Relaxed crystal structures

Sc2Ni2Al (P4/mbm), relaxed in r2SCAN:
{"group": "P4/mbm", "cell": {"a": 6.877, "c": 3.374}, "sites": [["Sc", "4g", 0.1747, 0.6747, 0], ["Ni", "4h", 0.373, 0.873, 0.5], ["Al", "2b", 0, 0, 0.5]]}
